Relaxed crystal structures

Er2GeI2 (R-3m), relaxed in optB86b-vdW:
{"group": "R-3m", "cell": {"a": 4.156, "c": 31.331}, "sites": [["Er", "6c", 0, 0, 0.382], ["Ge", "3a", 0, 0, 0], ["I", "6c", 0, 0, 0.2211]]}

Ba2PtI2 (R-3m), relaxed in optB86b-vdW:
{"group": "R-3m", "cell": {"a": 4.719, "c": 32.471}, "sites": [["Ba", "6c", 0, 0, 0.3874], ["Pt", "3a", 0, 0, 0], ["I", "6c", 0, 0, 0.2172]]}

BaI2 (P-3m1), relaxed in optB86b-vdW:
{"group": "P-3m1", "cell": {"a": 5.079, "c": 6.778}, "sites": [["Ba", "1a", 0, 0, 0], ["I", "2d", "1/3", "2/3", 0.2653]]}

NbTe2I2 (C2/m), relaxed in optB86b-vdW:
{"group": "C2/m", "cell": {"a": 7.236, "b": 12.666, "c": 7.725, "beta": 113.18}, "sites": [["Nb", "4g", 0, 0.1226, 0], ["Te", "4i", 0.3566, 0, 0.1289], ["Te", "4i", 0.136, 0, 0.3392], ["I", "8j", 0.2807, 0.289, 0.2312]]}

Y2I2Cl (C2/m), relaxed in optB86b-vdW:
{"group": "C2/m", "cell": {"a": 19.215, "b": 3.959, "c": 11.284, "beta": 128.73}, "sites": [["Y", "4i", 0.0723, 0, 0.1841], ["Y", "4i", 0.6388, 0, 0.9833], ["I", "4i", 0.73, 0, 0.3248], ["I", "4i", 0.5334, 0, 0.3501], ["Cl", "4i", 0.1748, 0, 0.8541]]}

Lu2I2Cl (C2/m), relaxed in optB86b-vdW:
{"group": "C2/m", "cell": {"a": 17.288, "b": 3.855, "c": 12.019, "beta": 125.96}, "sites": [["Lu", "4i", 0.0779, 0, 0.474], ["Lu", "4i", 0.369, 0, 0.2331], ["I", "4i", 0.1469, 0, 0.9843], ["I", "4i", 0.2552, 0, 0.3544], ["Cl", "4i", 0.4567, 0, 0.7079]]}

Zr2TeI2 (P63/mmc), relaxed in optB86b-vdW:
{"group": "P6_3/mmc", "cell": {"a": 3.796, "c": 22.391}, "sites": [["Zr", "4f", "1/3", "2/3", 0.6652], ["Te", "2c", "1/3", "2/3", 0.25], ["I", "4f", "1/3", "2/3", 0.0776]]}

Zr2TeI2 (R-3m), relaxed in optB86b-vdW:
{"group": "R-3m", "cell": {"a": 3.752, "c": 34.262}, "sites": [["Zr", "6c", 0, 0, 0.2749], ["Te", "3a", 0, 0, 0], ["I", "6c", 0, 0, 0.1158]]}

Y2OsI2 (R-3m), relaxed in r2SCAN+rVV10:
{"group": "R-3m", "cell": {"a": 4.091, "c": 32.021}, "sites": [["Y", "6c", 0, 0, 0.381], ["Os", "3a", 0, 0, 0], ["I", "6c", 0, 0, 0.2208]]}

Mo2TeI2 (Cmcm), relaxed in optB86b-vdW:
{"group": "Cmcm", "cell": {"a": 18.364, "b": 7.235, "c": 13.357}, "sites": [["Mo", "8f", 0, 0.2371, 0.0551], ["Mo", "16h", 0.0738, 0.9222, 0.093], ["Te", "8f", 0, 0.3969, 0.8689], ["Te", "4c", 0, 0.0983, 0.25], ["I", "16h", 0.1528, 0.25, 0.0605], ["I", "8g", 0.1768, 0.8152, 0.25]]}

W2TeI2 (Cmcm), relaxed in optB86b-vdW:
{"group": "Cmcm", "cell": {"a": 18.452, "b": 7.241, "c": 13.475}, "sites": [["W", "8f", 0, 0.237, 0.0539], ["W", "16h", 0.0732, 0.9234, 0.0923], ["Te", "8f", 0, 0.3992, 0.8679], ["Te", "4c", 0, 0.1016, 0.25], ["I", "16h", 0.1538, 0.2514, 0.0597], ["I", "8g", 0.1755, 0.8206, 0.25]]}

TaTe2I2 (C2/m), relaxed in optB86b-vdW:
{"group": "C2/m", "cell": {"a": 7.145, "b": 12.752, "c": 7.577, "beta": 113.65}, "sites": [["Ta", "4g", 0, 0.1222, 0], ["Te", "4i", 0.1339, 0, 0.3473], ["Te", "4i", 0.3634, 0, 0.1298], ["I", "8j", 0.22, 0.2136, 0.7663]]}
